Relaxed crystal structures

Th2C2Se (C2/c), relaxed in r2SCAN:
{"group": "C2/c", "cell": {"a": 14.335, "b": 4.242, "c": 6.749, "beta": 101.14}, "sites": [["Th", "8f", 0.148, 0.2037, 0.1471], ["C", "8f", 0.2205, 0.3671, 0.5287], ["Se", "4e", 0, 0.7089, 0.25]]}

GaTh5Se4 (I4/m), relaxed in r2SCAN:
{"group": "I4/m", "cell": {"a": 9.488, "c": 5.972}, "sites": [["Ga", "2a", 0, 0, 0], ["Th", "2b", 0, 0, 0.5], ["Th", "8h", 0.1023, 0.294, 0], ["Se", "8h", 0.197, 0.5988, 0]]}

Th5PSe4 (I4/mmm), relaxed in r2SCAN:
{"group": "I4/mmm", "cell": {"a": 4.191, "c": 29.655}, "sites": [["Th", "2a", 0, 0, 0], ["Th", "4e", 0, 0, 0.2016], ["Th", "4e", 0, 0, 0.4038], ["P", "2b", 0, 0, 0.5], ["Se", "4e", 0, 0, 0.1007], ["Se", "4e", 0, 0, 0.3019]]}

Th5PSe4 (I4/m), relaxed in r2SCAN:
{"group": "I4/m", "cell": {"a": 9.38, "c": 5.926}, "sites": [["P", "2a", 0, 0, 0], ["Th", "2b", 0, 0, 0.5], ["Th", "8h", 0.0994, 0.2861, 0], ["Se", "8h", 0.1953, 0.5951, 0]]}

ThSe (Fm-3m), relaxed in r2SCAN:
{"group": "Fm-3m", "cell": {"a": 5.943}, "sites": [["Th", "4a", 0, 0, 0], ["Se", "4b", 0.5, 0.5, 0.5]]}

ThSe (Fm-3m), relaxed in PBEsol:
{"group": "Fm-3m", "cell": {"a": 5.872}, "sites": [["Th", "4a", 0, 0, 0], ["Se", "4b", 0.5, 0.5, 0.5]]}

Th4Ge3Se (I4/mmm), relaxed in r2SCAN:
{"group": "I4/mmm", "cell": {"a": 6.057, "c": 12.154}, "sites": [["Th", "4c", 0, 0.5, 0], ["Th", "4e", 0, 0, 0.245], ["Ge", "2a", 0, 0, 0], ["Ge", "4d", 0, 0.5, 0.25], ["Se", "2b", 0, 0, 0.5]]}
